Relaxed structures from a DFT study of SiMe3(NHSiMe3) adsorbed on bare α-Al2O3(0001)

They can include metastable forms and reference structures, such as a clean host or a free molecule. Learned potentials proposed many of the starting structures, and made any amorphous part.

A slab (Al56C6H19NO84Si2), relaxed in r2SCAN+rVV10 with the first 35 atoms held:
168
Lattice="12.5758 0 0 -6.2879 10.891 0 0 0 31" pbc="T T F"
Al 0.001 0 5
Al 8.085 1.556 5
Al 3.594 3.112 5
Al -0.897 4.668 5
Al 7.187 6.224 5
Al 2.696 7.78 5
Al -1.796 9.335 5
O 11.002 0.59 5.137
O 1.299 1.069 5.137
O 3.871 1.453 5.137
O 6.511 2.146 5.137
O 9.383 2.625 5.137
O -0.621 3.009 5.137
O 2.019 3.702 5.137
O 4.892 4.181 5.137
O 7.464 4.565 5.137
O -2.472 5.258 5.137
O 0.401 5.737 5.137
O 2.972 6.121 5.137
O 5.612 6.814 5.137
O -4.091 7.293 5.137
O -1.519 7.677 5.137
O 1.121 8.369 5.137
O 3.994 8.848 5.137
O 6.565 9.233 5.137
O -3.37 9.925 5.137
O -0.498 10.404 5.137
O 2.074 10.789 5.137
Al 5.391 1.038 6.002
Al 0.899 2.594 6.002
Al 8.984 4.149 6.002
Al 4.492 5.705 6.002
Al 0.001 7.261 6.002
Al -4.49 8.817 6.002
Al 3.594 10.373 6.002
Al 2.695 0.521 6.285
Al 10.783 2.074 6.284
Al 6.288 3.631 6.282
Al 1.796 5.185 6.285
Al -2.693 6.742 6.283
Al 5.391 8.3 6.285
Al 0.898 9.854 6.283
O 4.276 0.06 7.282
O 6.792 0.56 7.28
O 9.592 0.935 7.286
O -0.217 1.617 7.281
O 2.3 2.116 7.277
O 5.102 2.492 7.281
O 7.87 3.175 7.281
O 10.38 3.674 7.276
O 0.612 4.048 7.278
O 3.383 4.736 7.276
O 5.897 5.231 7.283
O 8.694 5.603 7.282
O -1.112 6.282 7.284
O 1.405 6.784 7.286
O 4.204 7.16 7.287
O 6.971 7.841 7.283
O -3.088 8.338 7.282
O -0.285 8.71 7.28
O 2.481 9.398 7.285
O 4.997 9.897 7.287
O -4.778 10.263 7.278
Al 0.009 0.005 8.181
Al 8.08 1.558 8.176
Al 3.587 3.116 8.17
Al -0.896 4.658 8.175
Al 7.188 6.226 8.179
Al 2.695 7.781 8.183
Al -1.793 9.333 8.174
Al 5.383 1.038 8.586
Al 0.902 2.594 8.615
Al 8.987 4.148 8.57
Al 4.49 5.707 8.576
Al 0.003 7.252 8.581
Al -4.491 8.82 8.576
Al 3.598 10.378 8.579
O 8.376 0.102 9.485
O 11.176 0.478 9.486
O 1.113 0.956 9.459
O 3.872 1.664 9.467
O 6.687 2.03 9.467
O 9.2 2.543 9.488
O -0.623 3.226 9.455
O 2.209 3.603 9.455
O 4.708 4.1 9.48
O 7.485 4.768 9.485
O -2.309 5.138 9.483
O 0.221 5.638 9.486
O 2.991 6.324 9.496
O 5.781 6.698 9.486
O 8.299 7.205 9.481
O -1.504 7.88 9.475
O 1.291 8.248 9.486
O 3.808 8.766 9.489
O 6.589 9.436 9.494
O -3.207 9.809 9.486
O -0.683 10.307 9.472
Al 2.679 0.546 10.479
Al 10.814 2.081 10.478
Al 6.281 3.625 10.465
Al 1.788 5.153 10.496
Al -2.687 6.738 10.471
Al 5.394 8.31 10.484
Al 0.892 9.855 10.478
Al 3.561 3.104 10.745
Al -1.799 9.341 10.749
Al 0.014 0.039 10.772
Al 8.083 1.555 10.756
Al -0.866 4.639 10.757
Al 7.187 6.226 10.765
Al 2.69 7.771 10.766
O 6.957 0.451 11.627
O 9.611 1.141 11.611
O -0.368 1.561 11.623
O 2.437 2.019 11.609
O 5.106 2.694 11.587
O 7.676 3.074 11.62
O -2.015 3.56 11.627
Al 8.977 4.149 11.636
O 0.634 4.207 11.631
O 3.197 4.626 11.642
O 6.071 5.11 11.62
O 8.711 5.814 11.62
O -1.291 6.181 11.602
O 1.575 6.659 11.638
O 4.216 7.372 11.627
O 6.786 7.749 11.625
O -2.909 8.225 11.618
O -0.281 8.921 11.623
O 2.288 9.301 11.624
O 5.181 9.799 11.629
O -2.198 10.864 11.605
Al 4.495 5.707 11.674
Al 0 7.26 11.725
Al -4.488 8.821 11.675
Al 3.594 10.367 11.693
O -4.764 10.489 11.652
Al 5.383 1.04 11.801
Al 0.91 2.592 12.181
H 10.418 1.981 13.495
H 4.269 2.323 13.545
H -1.249 5.092 13.592
H 3.523 0.723 13.783
H 0.643 1.364 14.18
N 0.874 2.364 14.207
C 3.846 1.638 14.283
H 2.749 4.771 14.278
H 0.343 5.336 14.28
C -0.654 4.942 14.491
C 10.531 2.119 14.57
H 10.609 1.135 15.045
H 4.603 1.4 15.035
H 9.618 2.585 14.953
Si -0.58 3.162 15.01
Si 2.44 2.5 15.137
C 2.792 4.32 15.275
H -1.092 5.532 15.301
H 3.803 4.466 15.666
H 2.101 4.858 15.925
H 1.75 0.681 16.694
C 2.29 1.628 16.789
C -0.487 3.156 16.88
H 3.301 1.381 17.122
H -1.443 3.586 17.2
H -0.419 2.161 17.319
H 0.299 3.783 17.3
H 1.814 2.206 17.577

A slab (Al56C6H19NO84Si2), relaxed in r2SCAN+rVV10 with the first 35 atoms held:
168
Lattice="12.5758 0 0 -6.2879 10.891 0 0 0 31" pbc="T T F"
Al 0.001 0 5
Al 8.085 1.556 5
Al 3.594 3.112 5
Al -0.897 4.668 5
Al 7.187 6.224 5
Al 2.696 7.78 5
Al -1.796 9.335 5
O 11.002 0.59 5.137
O 1.299 1.069 5.137
O 3.871 1.453 5.137
O 6.511 2.146 5.137
O 9.383 2.625 5.137
O -0.621 3.009 5.137
O 2.019 3.702 5.137
O 4.892 4.181 5.137
O 7.464 4.565 5.137
O -2.472 5.258 5.137
O 0.401 5.737 5.137
O 2.972 6.121 5.137
O 5.612 6.814 5.137
O -4.091 7.293 5.137
O -1.519 7.677 5.137
O 1.121 8.369 5.137
O 3.994 8.848 5.137
O 6.565 9.233 5.137
O -3.37 9.925 5.137
O -0.498 10.404 5.137
O 2.074 10.789 5.137
Al 5.391 1.038 6.002
Al 0.899 2.594 6.002
Al 8.984 4.149 6.002
Al 4.492 5.705 6.002
Al 0.001 7.261 6.002
Al -4.49 8.817 6.002
Al 3.594 10.373 6.002
Al 2.695 0.521 6.284
Al 10.783 2.074 6.284
Al 6.288 3.631 6.282
Al 1.796 5.185 6.285
Al -2.693 6.742 6.283
Al 5.391 8.3 6.285
Al 0.898 9.854 6.283
O 4.276 0.06 7.282
O 6.792 0.56 7.28
O 9.592 0.935 7.286
O -0.217 1.617 7.28
O 2.3 2.116 7.277
O 5.102 2.492 7.281
O 7.87 3.175 7.281
O 10.38 3.674 7.276
O 0.612 4.048 7.278
O 3.383 4.736 7.276
O 5.897 5.231 7.283
O 8.694 5.603 7.282
O -1.112 6.282 7.284
O 1.405 6.784 7.286
O 4.204 7.16 7.287
O 6.97 7.841 7.283
O -3.088 8.338 7.282
O -0.285 8.71 7.28
O 2.481 9.398 7.285
O 4.997 9.897 7.287
O -4.778 10.263 7.278
Al 0.009 0.005 8.18
Al 8.08 1.558 8.176
Al 3.587 3.116 8.17
Al -0.896 4.658 8.175
Al 7.188 6.226 8.179
Al 2.695 7.781 8.183
Al -1.793 9.333 8.174
Al 5.383 1.038 8.586
Al 0.902 2.594 8.615
Al 8.987 4.148 8.57
Al 4.49 5.707 8.576
Al 0.002 7.252 8.581
Al -4.491 8.82 8.576
Al 3.598 10.378 8.579
O 8.376 0.102 9.486
O 11.175 0.477 9.486
O 1.113 0.956 9.459
O 3.872 1.664 9.467
O 6.687 2.03 9.468
O 9.2 2.543 9.488
O -0.624 3.226 9.455
O 2.21 3.603 9.455
O 4.708 4.1 9.48
O 7.485 4.768 9.485
O -2.309 5.138 9.483
O 0.221 5.638 9.485
O 2.991 6.323 9.496
O 5.781 6.697 9.486
O 8.299 7.205 9.481
O -1.504 7.881 9.475
O 1.291 8.248 9.486
O 3.808 8.766 9.489
O 6.588 9.435 9.494
O -3.207 9.809 9.486
O -0.683 10.306 9.472
Al 2.679 0.546 10.478
Al 10.814 2.081 10.478
Al 6.28 3.625 10.466
Al 1.788 5.153 10.495
Al -2.687 6.738 10.471
Al 5.394 8.31 10.484
Al 0.892 9.854 10.478
Al 3.561 3.104 10.745
Al -1.799 9.34 10.749
Al 0.014 0.038 10.772
Al 8.083 1.555 10.756
Al -0.867 4.639 10.757
Al 7.187 6.226 10.765
Al 2.69 7.771 10.766
O 6.957 0.451 11.627
O 9.612 1.141 11.611
O -0.368 1.56 11.623
O 2.437 2.019 11.608
O 5.106 2.693 11.588
O 7.676 3.074 11.62
O -2.014 3.56 11.627
Al 8.977 4.149 11.635
O 0.634 4.206 11.63
O 3.196 4.626 11.643
O 6.071 5.11 11.62
O 8.711 5.814 11.62
O -1.291 6.181 11.602
O 1.575 6.658 11.637
O 4.216 7.372 11.626
O 6.785 7.749 11.625
O -2.909 8.225 11.618
O -0.282 8.921 11.623
O 2.288 9.301 11.624
O 5.181 9.799 11.629
O -2.199 10.864 11.605
Al 4.495 5.707 11.674
Al 0 7.26 11.726
Al -4.488 8.821 11.675
Al 3.594 10.367 11.692
O -4.764 10.488 11.652
Al 5.383 1.04 11.801
Al 0.91 2.591 12.18
H 10.416 2.003 13.494
H 4.259 2.317 13.547
H -1.267 5.128 13.622
H 3.522 0.712 13.784
H 0.624 1.367 14.177
N 0.868 2.364 14.204
H 0.373 5.321 14.205
C 3.84 1.629 14.284
H 2.772 4.755 14.306
C -0.621 4.963 14.484
C 10.521 2.156 14.567
H 9.613 2.644 14.934
H 4.6 1.394 15.035
Si -0.576 3.181 15.005
H 10.579 1.18 15.059
Si 2.431 2.482 15.141
C 2.792 4.298 15.301
H -0.987 5.572 15.315
H 3.795 4.436 15.713
H 2.09 4.838 15.938
H 1.699 0.656 16.671
C 2.262 1.587 16.78
C -0.485 3.172 16.876
H 3.266 1.311 17.11
H -1.432 3.621 17.195
H -0.438 2.175 17.313
H 0.313 3.782 17.299
H 1.799 2.164 17.576

A slab (Al56C6H19NO84Si2), relaxed in r2SCAN+rVV10 with the first 35 atoms held:
168
Lattice="12.5758 0 0 -6.2879 10.891 0 0 0 31" pbc="T T F"
Al 0.001 0 5
Al 8.085 1.556 5
Al 3.594 3.112 5
Al -0.897 4.668 5
Al 7.187 6.224 5
Al 2.696 7.78 5
Al -1.796 9.335 5
O 11.002 0.59 5.137
O 1.299 1.069 5.137
O 3.871 1.453 5.137
O 6.511 2.146 5.137
O 9.383 2.625 5.137
O -0.621 3.009 5.137
O 2.019 3.702 5.137
O 4.892 4.181 5.137
O 7.464 4.565 5.137
O -2.472 5.258 5.137
O 0.401 5.737 5.137
O 2.972 6.121 5.137
O 5.612 6.814 5.137
O -4.091 7.293 5.137
O -1.519 7.677 5.137
O 1.121 8.369 5.137
O 3.994 8.848 5.137
O 6.565 9.233 5.137
O -3.37 9.925 5.137
O -0.498 10.404 5.137
O 2.074 10.789 5.137
Al 5.391 1.038 6.002
Al 0.899 2.594 6.002
Al 8.984 4.149 6.002
Al 4.492 5.705 6.002
Al 0.001 7.261 6.002
Al -4.49 8.817 6.002
Al 3.594 10.373 6.002
Al 2.694 0.521 6.285
Al 10.783 2.075 6.284
Al 6.288 3.631 6.282
Al 1.795 5.184 6.285
Al -2.693 6.741 6.285
Al 5.391 8.3 6.283
Al 0.899 9.854 6.283
O 4.276 0.059 7.286
O 6.788 0.561 7.279
O 9.593 0.935 7.28
O -0.214 1.619 7.278
O 2.302 2.115 7.278
O 5.099 2.491 7.283
O 7.867 3.174 7.281
O 10.38 3.676 7.277
O 0.612 4.048 7.28
O 3.383 4.734 7.275
O 5.896 5.229 7.282
O 8.695 5.603 7.283
O -1.113 6.284 7.287
O 1.404 6.785 7.286
O 4.205 7.158 7.282
O 6.972 7.839 7.284
O -3.087 8.339 7.286
O -0.287 8.713 7.285
O 2.48 9.398 7.28
O 4.998 9.895 7.282
O -4.776 10.262 7.277
Al 0.008 0.005 8.174
Al 8.083 1.555 8.171
Al 3.586 3.117 8.172
Al -0.897 4.66 8.181
Al 7.188 6.223 8.18
Al 2.699 7.783 8.177
Al -1.795 9.333 8.182
Al 5.382 1.04 8.576
Al 0.899 2.591 8.615
Al 8.986 4.15 8.575
Al 4.49 5.705 8.572
Al 0.003 7.255 8.582
Al -4.49 8.818 8.577
Al 3.599 10.378 8.586
O 8.368 0.106 9.467
O 11.184 0.482 9.469
O 1.118 0.955 9.457
O 3.878 1.658 9.482
O 6.676 2.03 9.476
O 9.199 2.54 9.48
O -0.625 3.228 9.458
O 2.208 3.598 9.453
O 4.707 4.099 9.482
O 7.48 4.771 9.481
O -2.308 5.138 9.493
O 0.216 5.641 9.489
O 2.992 6.322 9.488
O 5.778 6.695 9.486
O 8.3 7.204 9.486
O -1.5 7.88 9.487
O 1.293 8.256 9.483
O 3.807 8.755 9.472
O 6.589 9.434 9.488
O -3.206 9.807 9.497
O -0.687 10.318 9.488
Al 2.672 0.545 10.493
Al 10.811 2.078 10.469
Al 6.281 3.629 10.471
Al 1.785 5.155 10.479
Al -2.686 6.733 10.484
Al 5.39 8.311 10.473
Al 0.905 9.857 10.476
Al 8.089 1.555 10.743
Al 0.009 0.036 10.756
Al 3.555 3.103 10.75
Al -0.873 4.636 10.775
Al 7.188 6.225 10.765
Al 2.696 7.78 10.756
Al -1.8 9.341 10.766
O 6.973 0.449 11.619
O 9.61 1.135 11.588
O -0.37 1.558 11.607
O 2.434 2.02 11.619
O 5.099 2.696 11.602
O 7.679 3.073 11.616
O -2.015 3.548 11.645
O 0.635 4.205 11.632
O 3.193 4.634 11.628
O 6.071 5.11 11.621
O 8.707 5.809 11.626
O -1.291 6.173 11.631
O 1.573 6.665 11.611
O 4.215 7.375 11.624
O 6.782 7.749 11.622
O -2.911 8.222 11.626
O -0.274 8.924 11.624
O 2.303 9.307 11.627
O 5.175 9.794 11.605
O -2.205 10.865 11.634
Al 5.392 1.037 11.696
Al 8.981 4.146 11.68
Al 4.495 5.711 11.651
Al -0.004 7.26 11.716
Al -4.491 8.819 11.674
O -4.776 10.486 11.652
Al 3.602 10.372 11.801
Al 0.896 2.586 12.182
H 10.579 1.128 13.452
H 4.12 3.109 13.544
H 1.813 5.447 13.461
H 5.398 10.693 13.909
H 1.608 1.486 14.127
N 1.047 2.344 14.201
C 11.089 0.638 14.283
H -1.522 3.962 14.365
C 1.681 5.27 14.527
C 3.894 3.053 14.607
H 0.638 5.478 14.78
H 4.085 2.029 14.945
H 10.356 0.264 15.003
Si 2.161 3.557 15.03
H 4.599 3.701 15.136
H 2.302 5.982 15.079
Si -0.447 1.904 15.151
C -1.408 3.484 15.343
H 10.168 3.259 15.723
H -0.948 4.202 16.024
H 0.918 0.467 16.665
C 0.029 1.094 16.775
C 2.063 3.499 16.899
H 11.787 0.431 17.066
H 2.798 4.24 17.233
H 2.351 2.541 17.331
H 1.101 3.797 17.316
H 0.208 1.782 17.597

A slab (Al56C6H19NO84Si2), relaxed in r2SCAN+rVV10 with the first 35 atoms held:
168
Lattice="12.5758 0 0 -6.2879 10.891 0 0 0 31" pbc="T T F"
Al 0.001 0 5
Al 8.085 1.556 5
Al 3.594 3.112 5
Al -0.897 4.668 5
Al 7.187 6.224 5
Al 2.696 7.78 5
Al -1.796 9.335 5
O 11.002 0.59 5.137
O 1.299 1.069 5.137
O 3.871 1.453 5.137
O 6.511 2.146 5.137
O 9.383 2.625 5.137
O -0.621 3.009 5.137
O 2.019 3.702 5.137
O 4.892 4.181 5.137
O 7.464 4.565 5.137
O -2.472 5.258 5.137
O 0.401 5.737 5.137
O 2.972 6.121 5.137
O 5.612 6.814 5.137
O -4.091 7.293 5.137
O -1.519 7.677 5.137
O 1.121 8.369 5.137
O 3.994 8.848 5.137
O 6.565 9.233 5.137
O -3.37 9.925 5.137
O -0.498 10.404 5.137
O 2.074 10.789 5.137
Al 5.391 1.038 6.002
Al 0.899 2.594 6.002
Al 8.984 4.149 6.002
Al 4.492 5.705 6.002
Al 0.001 7.261 6.002
Al -4.49 8.817 6.002
Al 3.594 10.373 6.002
Al 2.696 0.52 6.284
Al 10.78 2.074 6.283
Al 6.287 3.633 6.284
Al 1.801 5.186 6.284
Al -2.695 6.743 6.283
Al 5.389 8.296 6.285
Al 0.899 9.853 6.283
O 4.276 0.061 7.283
O 6.793 0.559 7.281
O 9.595 0.934 7.282
O -0.214 1.618 7.284
O 2.303 2.118 7.285
O 5.104 2.484 7.277
O 7.87 3.172 7.283
O 10.385 3.673 7.283
O 0.61 4.046 7.284
O 3.377 4.729 7.279
O 5.896 5.227 7.279
O 8.694 5.602 7.283
O -1.116 6.284 7.285
O 1.396 6.785 7.275
O 4.205 7.158 7.278
O 6.976 7.847 7.276
O -3.087 8.341 7.283
O -0.29 8.714 7.282
O 2.48 9.395 7.283
O 4.996 9.897 7.283
O -4.778 10.272 7.285
Al 0.001 0 8.18
Al 8.085 1.553 8.175
Al 3.602 3.116 8.178
Al -0.898 4.667 8.178
Al 7.181 6.231 8.174
Al 2.695 7.771 8.172
Al -1.797 9.337 8.178
Al 5.389 1.04 8.578
Al 0.906 2.597 8.578
Al 8.977 4.15 8.574
Al 4.494 5.706 8.614
Al 0.001 7.261 8.575
Al -4.493 8.818 8.582
Al 3.596 10.365 8.582
O 8.376 0.105 9.474
O 11.173 0.472 9.482
O 1.115 0.985 9.486
O 3.89 1.657 9.488
O 6.677 2.03 9.482
O 9.2 2.537 9.481
O -0.602 3.215 9.482
O 2.193 3.59 9.485
O 4.707 4.069 9.458
O 7.474 4.771 9.482
O -2.309 5.138 9.486
O 0.214 5.65 9.486
O 2.968 6.337 9.452
O 5.803 6.709 9.455
O 8.302 7.205 9.48
O -1.503 7.881 9.486
O 1.286 8.253 9.478
O 3.814 8.749 9.481
O 6.579 9.44 9.487
O -3.2 9.811 9.484
O -0.684 10.315 9.481
Al 2.699 0.529 10.48
Al 10.782 2.071 10.477
Al 6.266 3.656 10.477
Al 1.833 5.195 10.477
Al -2.707 6.744 10.476
Al 5.38 8.268 10.489
Al 0.905 9.848 10.468
Al 8.081 1.558 10.752
Al 3.605 3.148 10.767
Al -0.888 4.669 10.759
Al 7.148 6.219 10.755
Al 2.726 7.753 10.752
Al -1.798 9.338 10.762
Al 6.285 10.88 10.761
O 6.97 0.446 11.621
O 9.601 1.142 11.621
O -0.402 1.518 11.622
O 2.487 2.018 11.628
O 5.115 2.703 11.638
O 7.683 3.09 11.602
O -2.008 3.557 11.62
O 0.636 4.255 11.619
O 3.224 4.67 11.622
O 6.028 5.13 11.626
O 8.687 5.814 11.62
O -1.305 6.188 11.622
O 1.578 6.677 11.619
O 4.226 7.315 11.625
O 6.785 7.751 11.623
O -2.915 8.226 11.626
O -0.274 8.927 11.622
O 2.302 9.295 11.6
O 5.166 9.772 11.632
O -4.767 10.484 11.627
O -2.199 10.859 11.626
Al 5.391 1.037 11.696
Al 0.901 2.588 11.699
Al 8.991 4.154 11.672
Al -0.005 7.263 11.674
Al -4.49 8.822 11.719
Al 3.593 10.373 11.743
Al 4.495 5.703 12.19
H 6.589 3.348 13.473
H 1.436 5.301 13.517
H 7.58 6.471 13.607
H 2.619 8.438 13.629
H 3.991 4.517 14.157
N 4.396 5.459 14.218
H 4.277 8.455 14.212
C 3.247 8.219 14.493
C 6.565 3.496 14.55
C 1.488 5.59 14.566
C 7.15 6.589 14.601
H 6.626 7.549 14.631
H 0.637 6.244 14.786
H 7.566 3.302 14.948
H 5.899 2.748 14.996
Si 6.012 5.193 15.046
Si 3.073 6.445 15.021
H 1.361 4.696 15.184
H 7.963 6.63 15.331
H 2.95 8.872 15.318
C 5.921 5.128 16.914
C 3.102 6.44 16.891
H 6.901 4.746 17.221
H 2.146 6.895 17.172
H 5.175 4.431 17.297
H 3.128 5.448 17.341
H 3.888 7.049 17.334
H 5.784 6.089 17.405

A slab (Al56C6H19NO84Si2), relaxed in r2SCAN+rVV10 with the first 35 atoms held:
168
Lattice="12.5758 0 0 -6.2879 10.891 0 0 0 31" pbc="T T F"
Al 0.001 0 5
Al 8.085 1.556 5
Al 3.594 3.112 5
Al -0.897 4.668 5
Al 7.187 6.224 5
Al 2.696 7.78 5
Al -1.796 9.335 5
O 11.002 0.59 5.137
O 1.299 1.069 5.137
O 3.871 1.453 5.137
O 6.511 2.146 5.137
O 9.383 2.625 5.137
O -0.621 3.009 5.137
O 2.019 3.702 5.137
O 4.892 4.181 5.137
O 7.464 4.565 5.137
O -2.472 5.258 5.137
O 0.401 5.737 5.137
O 2.972 6.121 5.137
O 5.612 6.814 5.137
O -4.091 7.293 5.137
O -1.519 7.677 5.137
O 1.121 8.369 5.137
O 3.994 8.848 5.137
O 6.565 9.233 5.137
O -3.37 9.925 5.137
O -0.498 10.404 5.137
O 2.074 10.789 5.137
Al 5.391 1.038 6.002
Al 0.899 2.594 6.002
Al 8.984 4.149 6.002
Al 4.492 5.705 6.002
Al 0.001 7.261 6.002
Al -4.49 8.817 6.002
Al 3.594 10.373 6.002
Al 2.696 0.519 6.283
Al 10.778 2.075 6.284
Al 6.291 3.63 6.284
Al 1.798 5.188 6.284
Al -2.695 6.742 6.283
Al 5.389 8.299 6.283
Al 0.901 9.854 6.284
O 4.276 0.062 7.284
O 6.789 0.562 7.28
O 9.596 0.931 7.277
O -0.21 1.621 7.279
O 2.302 2.118 7.284
O 5.102 2.49 7.283
O 7.869 3.172 7.282
O 10.387 3.671 7.281
O 0.611 4.047 7.285
O 3.376 4.727 7.285
O 5.89 5.229 7.278
O 8.697 5.603 7.28
O -1.11 6.289 7.279
O 1.404 6.784 7.283
O 4.204 7.153 7.278
O 6.971 7.841 7.281
O -3.088 8.342 7.283
O -0.287 8.714 7.284
O 2.479 9.396 7.279
O 4.996 9.894 7.28
O -4.779 10.272 7.284
Al 12.571 0.003 8.171
Al 8.09 1.552 8.174
Al 3.596 3.111 8.18
Al -0.902 4.673 8.173
Al 7.186 6.218 8.172
Al 2.7 7.782 8.175
Al -1.795 9.337 8.178
Al 5.396 1.04 8.58
Al 0.897 2.596 8.575
Al 8.981 4.146 8.601
Al 4.491 5.704 8.579
Al 0.004 7.262 8.58
Al -4.493 8.817 8.576
Al 3.592 10.372 8.602
O 8.364 0.11 9.467
O 11.188 0.487 9.462
O 1.114 0.99 9.49
O 3.888 1.659 9.482
O 6.682 2.033 9.487
O 9.201 2.517 9.466
O -0.606 3.209 9.488
O 2.186 3.584 9.488
O 4.707 4.091 9.485
O 7.462 4.779 9.46
O -2.286 5.147 9.464
O 0.215 5.648 9.484
O 2.988 6.322 9.485
O 5.777 6.7 9.483
O 8.299 7.205 9.477
O -1.503 7.88 9.485
O 1.293 8.255 9.48
O 3.808 8.74 9.462
O 6.578 9.44 9.476
O -3.2 9.808 9.482
O -0.681 10.316 9.486
Al 2.698 0.518 10.476
Al 10.762 2.069 10.468
Al 6.31 3.632 10.48
Al 1.796 5.19 10.478
Al -2.699 6.729 10.469
Al 5.379 8.306 10.471
Al 0.916 9.861 10.477
Al 12.557 0 10.746
Al 7.189 6.217 10.749
Al 8.103 1.558 10.757
Al 3.605 3.113 10.763
Al -0.917 4.66 10.752
Al 2.699 7.791 10.756
Al -1.791 9.331 10.762
O 6.98 0.453 11.635
O 9.616 1.119 11.625
O -0.407 1.523 11.643
O 2.486 1.999 11.625
O 5.125 2.698 11.626
O 7.711 3.088 11.619
O -2.035 3.554 11.624
O 0.613 4.252 11.619
O 3.192 4.635 11.626
O 6.073 5.115 11.629
O 8.708 5.793 11.591
O -1.304 6.182 11.636
O 1.578 6.673 11.623
O 4.213 7.372 11.635
O 6.782 7.746 11.619
O -2.914 8.22 11.623
O -0.27 8.922 11.625
O 2.304 9.312 11.612
O 5.149 9.791 11.602
O -4.777 10.476 11.611
O -2.195 10.856 11.624
Al 5.397 1.035 11.717
Al 0.909 2.59 11.678
Al 4.493 5.707 11.713
Al -0.001 7.259 11.721
Al -4.491 8.814 11.71
Al 8.983 4.159 11.979
Al 3.587 10.361 11.976
H 11.27 2.119 13.599
H -2.936 5.15 13.659
H -0.028 4.884 13.825
H 4.259 9.569 13.764
H -5.588 10.776 13.808
H 9.33 0.094 13.876
H 8.808 3.487 13.914
C 9.333 4.354 14.355
C 3.761 10.327 14.391
N 11.228 2.124 14.624
C -0.306 4.902 14.883
C -5.83 10.672 14.869
H 8.597 4.823 15.01
H -0.605 5.922 15.142
H 6.768 9.607 15.121
H 3.144 9.747 15.079
Si 11.367 0.521 15.242
Si -1.685 3.7 15.232
H 1.246 0.279 15.44
H 0.586 4.656 15.465
C 11.044 0.429 17.077
C -2.049 3.698 17.061
H 9.657 3.094 17.322
H 10.042 0.759 17.352
H -2.259 4.727 17.366
H 4.859 10.277 17.387
H 11.764 1.012 17.654
H -1.203 3.351 17.656
